Relaxed surfaces of KNaSb2Se4 (P1)

Miller indices refer to the conventional cell with roughly a = 7.3 Å, b = 8.8 Å, c = 8.8 Å, alpha = 89.0°, beta = 120.8°, gamma = 88.6°. A slab's termination, or an adsorbate's site, needn't be the most stable one. Unless it was free, the lattice is the bulk crystal's, which may come from another functional.

A (100) slab (4 K, 4 Na, 8 Sb and 16 Se atoms), relaxed in r2SCAN+rVV10 with the first 16 atoms held:
32
Lattice="8.7303 0 0 -0.0953 8.8029 0 0 0 25.1126" pbc="T T F"
Sb 3.117 2.998 10.42
Sb 3.304 7.057 10.501
Sb 7.731 2.769 10.557
Sb 7.423 7.362 10.628
Se 0.992 4.521 10.881
Se 4.882 4.959 10.859
Se 5.346 0.04 11.027
Se 0.493 0.6 11.041
Na 5.15 0.306 14.111
Na 0.693 0.385 14.13
K 0.711 4.706 14.087
K 5.035 4.753 14.072
Se 2.809 7.146 14.216
Se 2.945 2.356 14.301
Se 7.235 2.423 14.439
Se 7.249 7.045 14.362
K 1.019 0.546 7.763
K 5.346 0.59 7.751
Se 3.131 2.989 7.899
Se 7.563 2.89 8.038
Na 0.915 5.021 8.005
Na 5.372 4.959 7.989
Se 3.16 6.997 7.981
Se 7.453 7.069 8.114
Sb 2.823 7.198 16.738
Sb 3.132 2.43 16.81
Sb 7.224 2.771 16.929
Sb 7.46 6.949 16.867
Se 4.646 0.333 17.241
Se 5.052 4.201 17.299
Se 0.181 4.793 17.305
Se 0.707 8.661 17.261

A (-122) slab (8 K, 8 Na, 16 Sb and 32 Se atoms), relaxed in r2SCAN+rVV10 with the first 16 atoms held:
64
Lattice="12.331 0 0 0.6802 12.5831 0 0 0 28.1527" pbc="T T F"
Se 7.325 6.308 13.703
Se 1.257 6.454 13.717
Sb 4.687 6.833 13.844
Sb 10.943 6.777 13.913
Se 4.529 9.324 13.913
Se 10.349 2.894 14.012
K 1.193 3.246 14.037
Na 7.378 3.222 14.02
Se 10.89 9.263 14.123
Na 1.544 9.495 14.14
K 7.703 9.553 14.1
Sb 10.558 0.413 14.232
Se 4.404 3.117 14.248
Sb 4.427 0.622 14.252
Se 0.878 0 14.444
Se 7.063 0.182 14.363
Se 4.112 2.803 7.689
K 7.337 3.311 7.754
Se 10.609 3.028 7.877
Na 1.196 2.828 7.979
Sb 4.376 0.355 8.064
Sb 10.56 0.549 8.075
Se 7.007 0.065 8.284
Se 1.474 12.484 8.269
Se 10.103 0.164 10.655
Se 4.574 12.561 10.652
Sb 1.234 0.399 10.813
Sb 7.461 0.545 10.827
Se 1.072 2.905 10.844
Se 7.58 9.171 10.798
K 10.782 9.505 10.8
K 4.246 3.251 10.949
Se 7.453 3.048 10.968
Na 10.439 3.206 10.984
Se 1.663 9.377 11.02
Na 4.629 9.517 11.02
Sb 7.788 6.717 11.125
Sb 1.679 6.903 11.138
Se 10.434 6.295 11.35
Se 4.308 6.48 11.257
Se 4.036 0.163 16.822
Se 10.76 12.559 16.797
Sb 1.397 0.476 17.018
Sb 7.447 0.499 16.96
Na 4.316 3.216 17.143
Se 7.281 2.964 17.182
Se 1.477 9.233 17.159
K 4.663 9.525 17.194
Na 10.826 9.482 17.165
Se 1.354 2.934 17.336
K 10.466 3.171 17.327
Sb 1.652 6.734 17.315
Sb 7.898 6.758 17.275
Se 7.859 9.266 17.314
Se 10.55 6.411 17.443
Se 4.311 6.271 17.472
Se 7.465 6.144 19.796
Se 1.227 6.315 19.867
Sb 10.946 6.766 20.037
Sb 4.868 6.616 20.055
Na 7.786 9.082 20.174
Se 10.725 9.234 20.272
K 1.61 9.55 20.371
Se 4.864 9.074 20.451
